Relaxed surfaces of P2CrAlO2N4 (Pmc21)

Miller indices refer to the conventional cell with roughly a = 2.8 Å, b = 11.9 Å, c = 5.5 Å. A slab's termination, or an adsorbate's site, needn't be the most stable one. Unless it was free, the lattice is the bulk crystal's, which may come from another functional.

A (010) slab (4 Al, 4 Cr, 16 N, 8 O and 8 P atoms), relaxed in r2SCAN:
40
Lattice="5.5772 0 0 2.7886 5.4632 0 0 0 25.8961" pbc="T T F"
N 2.789 2.969 7.094
N 5.577 2.969 7.094
P 4.183 2.98 7.883
P 6.971 2.98 7.883
O 1.394 1.454 8.634
O 4.183 1.454 8.633
N 4.183 4.296 8.938
N 6.971 4.296 8.938
Al 2.789 0.193 8.973
Al 5.577 0.193 8.973
N 2.789 0.126 10.885
N 5.577 0.126 10.885
O 2.789 2.707 11.03
O 5.577 2.707 11.03
Cr 4.183 4.155 11
Cr 6.971 4.155 11
P 2.789 1.392 11.897
P 5.577 1.392 11.897
N 1.394 1.411 12.786
N 4.183 1.411 12.786
N 4.183 4.143 13.109
N 6.971 4.143 13.109
P 2.789 4.125 13.998
P 5.577 4.125 13.998
Cr 1.394 1.425 14.896
Cr 4.183 1.425 14.896
O 2.789 5.44 14.865
O 5.577 5.44 14.865
N 2.789 2.858 15.01
N 5.577 2.858 15.01
Al 2.789 2.925 16.923
Al 5.577 2.925 16.923
N 1.394 1.564 16.958
N 4.183 1.564 16.958
O 4.183 4.185 17.261
O 6.971 4.185 17.262
P 1.394 0.249 18.012
P 4.183 0.249 18.012
N 2.789 0.237 18.801
N 5.577 0.237 18.801
